Relaxed crystal structures

PtRh2Se5 (R-3m), relaxed in r2SCAN+rVV10:
{"group": "R-3m", "cell": {"a": 3.542, "c": 45.039}, "sites": [["Pt", "3a", 0, 0, 0], ["Rh", "6c", 0, 0, 0.2091], ["Se", "3b", 0, 0, 0.5], ["Se", "6c", 0, 0, 0.3021], ["Se", "6c", 0, 0, 0.4294]]}

PtRh2Se5 (P-1), relaxed in r2SCAN+rVV10:
{"group": "P-1", "cell": {"a": 9.76, "b": 6.386, "c": 6.505, "alpha": 90.19, "beta": 57.66, "gamma": 71.15}, "sites": [["Rh", "1a", 0, 0, 0], ["Rh", "1g", 0, 0.5, 0.5], ["Rh", "2i", 0.2139, 0.3824, 0.9643], ["Pt", "2i", 0.4014, 0.7882, -0.0048], ["Se", "2i", 0.9083, 0.3786, 0.2421], ["Se", "2i", 0.1029, 0.7757, 0.2337], ["Se", "2i", 0.3022, 0.1829, 0.2341], ["Se", "2i", 0.4949, 0.5904, 0.2584], ["Se", "2i", 0.6984, 0.9971, 0.2582]]}

PtRh2Se5 (P21/c), relaxed in r2SCAN+rVV10:
{"group": "P2_1/n", "cell": {"a": 14.935, "b": 6.4, "c": 6.375, "beta": 89.79}, "sites": [["Pt", "4e", 0.8372, 0.7794, 0.2513], ["Rh", "4e", 0.9528, 0.8976, 0.7415], ["Rh", "4e", 0.8383, 0.309, 0.7545], ["Se", "4e", 0.8089, 0.4113, 0.1149], ["Se", "4e", 0.8015, 0.9416, 0.8921], ["Se", "4e", 0.8996, 0.0912, 0.435], ["Se", "4e", 0.9091, 0.5914, 0.558], ["Se", "4e", 1.0025, 0.2481, 0.9101]]}

PtSe2 (Pbcn), no spin, relaxed in r2SCAN+rVV10:
{"group": "Pbcn", "cell": {"a": 5.48, "b": 7.081, "c": 6.429}, "sites": [["Pt", "4c", 0, 0.1474, 0.25], ["Se", "8d", 0.2373, 0.406, 0.4345]]}

PtRh2Se5 (C2/c), relaxed in r2SCAN+rVV10:
{"group": "C2/c", "cell": {"a": 14.917, "b": 6.156, "c": 6.629, "beta": 89.1}, "sites": [["Pt", "4d", 0.25, 0.25, 0.5], ["Rh", "8f", 0.0606, 0.2494, 0.0348], ["Se", "8f", 0.0976, 0.391, 0.3814], ["Se", "4e", 0, 0.9485, 0.25], ["Se", "8f", 0.2034, 0.125, 0.9082]]}

PtRh2Se5 (P-1), relaxed in r2SCAN+rVV10:
{"group": "P-1", "cell": {"a": 30.165, "b": 6.369, "c": 6.404, "alpha": 89.95, "beta": 85.78, "gamma": 90.18}, "sites": [["Rh", "2i", 0.0316, 0.2522, 0.0223], ["Rh", "2i", 0.0316, 0.7494, 0.5216], ["Rh", "2i", 0.1162, 0.7534, 0.9922], ["Rh", "2i", 0.1164, 0.2512, 0.4924], ["Rh", "2i", 0.179, 0.2495, 0.9039], ["Rh", "2i", 0.1797, 0.7486, 0.4055], ["Rh", "2i", 0.2644, 0.2555, 0.3873], ["Rh", "2i", 0.3234, 0.2461, 0.9579], ["Pt", "2i", 0.2661, 0.7435, 0.8545], ["Pt", "2i", 0.3722, 0.7521, 0.1267], ["Pt", "2i", 0.4236, 0.2463, 0.2747], ["Pt", "2i", 0.4752, 0.749, 0.422], ["Se", "2i", 0, 0.9548, 0.2498], ["Se", "2i", 0.0451, 0.3926, 0.3796], ["Se", "2i", 0.045, 0.6091, 0.8791], ["Se", "2i", 0.103, 0.8951, 0.3591], ["Se", "2i", 0.1027, 0.1086, 0.8582], ["Se", "2i", 0.1473, 0.4571, 0.1985], ["Se", "2i", 0.1479, 0.5464, 0.6989], ["Se", "2i", 0.1945, 0.1095, 0.5415], ["Se", "2i", 0.1936, 0.8939, 0.0356], ["Se", "2i", 0.2515, 0.6165, 0.4931], ["Se", "2i", 0.2489, 0.391, 0.0206], ["Se", "2i", 0.2979, 0.9314, 0.1544], ["Se", "2i", 0.3016, 0.0585, 0.6538], ["Se", "2i", 0.344, 0.5919, 0.799], ["Se", "2i", 0.3468, 0.4108, 0.2984], ["Se", "2i", 0.3989, 0.0832, 0.9472], ["Se", "2i", 0.3998, 0.9114, 0.4508], ["Se", "2i", 0.4476, 0.5836, 0.0989], ["Se", "2i", 0.4484, 0.4168, 0.6015], ["Se", "2i", 0.4996, 0.0868, 0.2504]]}

Rh2Se3 (R-3c), no spin, relaxed in r2SCAN+rVV10:
{"group": "R-3c", "cell": {"a": 6.283, "c": 16.483}, "sites": [["Rh", "12c", 0, 0, 0.35], ["Se", "18e", 0.3009, 0, 0.25]]}

PtRh2Se5 (P-1), no spin, relaxed in r2SCAN+rVV10:
{"group": "P-1", "cell": {"a": 9.659, "b": 6.328, "c": 6.572, "alpha": 90.34, "beta": 57.7, "gamma": 70.95}, "sites": [["Rh", "2i", 0.1865, 0.3995, 0.0127], ["Rh", "2i", 0.1805, 0.8944, 0.5583], ["Pt", "2i", 0.4095, 0.8017, 0.9681], ["Se", "2i", 0.8839, 0.4278, 0.2698], ["Se", "2i", 0.1114, 0.7844, 0.2486], ["Se", "2i", 0.2897, 0.1723, 0.2536], ["Se", "2i", 0.5001, 0.598, 0.2433], ["Se", "2i", 0.6908, 0.9706, 0.2629]]}

PtRh2Se5 (P-1), relaxed in r2SCAN+rVV10:
{"group": "P-1", "cell": {"a": 38.018, "b": 6.368, "c": 6.482, "alpha": 90.15, "beta": 88.72, "gamma": 84.78}, "sites": [["Rh", "2i", 0.035, 0.9839, 0.8061], ["Rh", "2i", 0.0356, 0.4799, 0.3059], ["Rh", "2i", 0.0843, 0.4557, 0.7272], ["Rh", "2i", 0.0847, 0.9548, 0.2256], ["Rh", "2i", 0.1516, 0.9098, 0.7156], ["Rh", "2i", 0.1531, 0.4189, 0.217], ["Rh", "2i", 0.2011, 0.8966, 0.303], ["Rh", "2i", 0.2014, 0.387, 0.7874], ["Rh", "2i", 0.2421, 0.9089, 0.9341], ["Rh", "2i", 0.2787, 0.372, 0.1061], ["Pt", "2i", 0.3192, 0.8416, 0.2683], ["Pt", "2i", 0.3587, 0.3238, 0.4326], ["Pt", "2i", 0.3993, 0.8023, 0.5949], ["Pt", "2i", 0.4394, 0.2816, 0.7577], ["Pt", "2i", 0.4798, 0.7606, 0.9193], ["Se", "2i", 0.0247, 0.1378, 0.1564], ["Se", "2i", 0.0244, 0.3369, 0.6554], ["Se", "2i", 0.0588, 0.6725, 0.0165], ["Se", "2i", 0.059, 0.7663, 0.5164], ["Se", "2i", 0.0968, 0.3068, 0.3631], ["Se", "2i", 0.0958, 0.0904, 0.8616], ["Se", "2i", 0.1408, 0.7786, 0.3579], ["Se", "2i", 0.1405, 0.564, 0.8592], ["Se", "2i", 0.1774, 0.0964, 1.0036], ["Se", "2i", 0.1768, 0.2032, 0.5075], ["Se", "2i", 0.2135, 0.7358, 0.6442], ["Se", "2i", 0.2164, 0.5435, 0.1276], ["Se", "2i", 0.2621, 0.2175, 0.7724], ["Se", "2i", 0.26, 0.0412, 0.2673], ["Se", "2i", 0.298, 0.69, 0.9402], ["Se", "2i", 0.2983, 0.5214, 0.4357], ["Se", "2i", 0.338, 0.1746, 0.1021], ["Se", "2i", 0.339, 0.9996, 0.5995], ["Se", "2i", 0.3792, 0.647, 0.2662], ["Se", "2i", 0.3789, 0.4797, 0.7626], ["Se", "2i", 0.4191, 0.1268, 0.4284], ["Se", "2i", 0.4194, 0.9579, 0.9245], ["Se", "2i", 0.4596, 0.6047, 0.5906], ["Se", "2i", 0.4598, 0.4369, 0.0863], ["Se", "2i", 0.4997, 0.0843, 0.752]]}

PtRh2Se5 (C2/m), relaxed in r2SCAN+rVV10:
{"group": "C2/m", "cell": {"a": 22.169, "b": 3.699, "c": 8.324, "beta": 113.74}, "sites": [["Rh", "2a", 0, 0, 0], ["Rh", "2d", 0, 0.5, 0.5], ["Rh", "4i", 0.6048, 0, 0.3697], ["Pt", "4i", 0.1999, 0, 0.7963], ["Se", "4i", 0.4839, 0, 0.179], ["Se", "4i", 0.0834, 0, 0.5644], ["Se", "4i", 0.684, 0, 0.9799], ["Se", "4i", 0.2836, 0, 0.3894], ["Se", "4i", 0.8805, 0, 0.7992]]}

PtRh2Se5 (P-1), no spin, relaxed in r2SCAN+rVV10:
{"group": "P-1", "cell": {"a": 18.448, "b": 6.393, "c": 6.518, "alpha": 89.28, "beta": 54.86, "gamma": 90.25}, "sites": [["Rh", "2i", 0.0535, 0.7461, 0.4791], ["Rh", "2i", 0.0595, 0.2405, 0.953], ["Rh", "2i", 0.1602, 0.7128, 0.9446], ["Rh", "2i", 0.2514, 0.2352, 0.9778], ["Pt", "2i", 0.3503, 0.7476, 0.9883], ["Pt", "2i", 0.4497, 0.2483, -0.0031], ["Se", "2i", 0.0027, 0.5682, 0.2403], ["Se", "2i", 0.0982, 0.0835, 0.2286], ["Se", "2i", 0.2014, 0.5716, 0.217], ["Se", "2i", 0.2985, 0.0769, 0.2341], ["Se", "2i", 0.3993, 0.5788, 0.2412], ["Se", "2i", 0.499, 0.0827, 0.2482], ["Se", "2i", 0.601, 0.5903, 0.253], ["Se", "2i", 0.6988, 0.0902, 0.2637], ["Se", "2i", 0.7897, 0.6043, 0.2921], ["Se", "2i", 0.9011, 0.0963, 0.2604]]}

PtRh2Se5 (C2/m), relaxed in r2SCAN+rVV10:
{"group": "C2/m", "cell": {"a": 21.197, "b": 3.768, "c": 7.728, "beta": 93.61}, "sites": [["Pt", "4i", 0.2374, 0, 0.3786], ["Rh", "4i", 0.0884, 0, 0.7109], ["Rh", "4i", 0.4102, 0, 0.7754], ["Se", "4i", 0.0613, 0, 0.021], ["Se", "4i", 0.1239, 0, 0.4187], ["Se", "4i", 0.2947, 0, 0.8309], ["Se", "4i", 0.3361, 0, 0.2294], ["Se", "4i", 0.4855, 0, 0.3407]]}
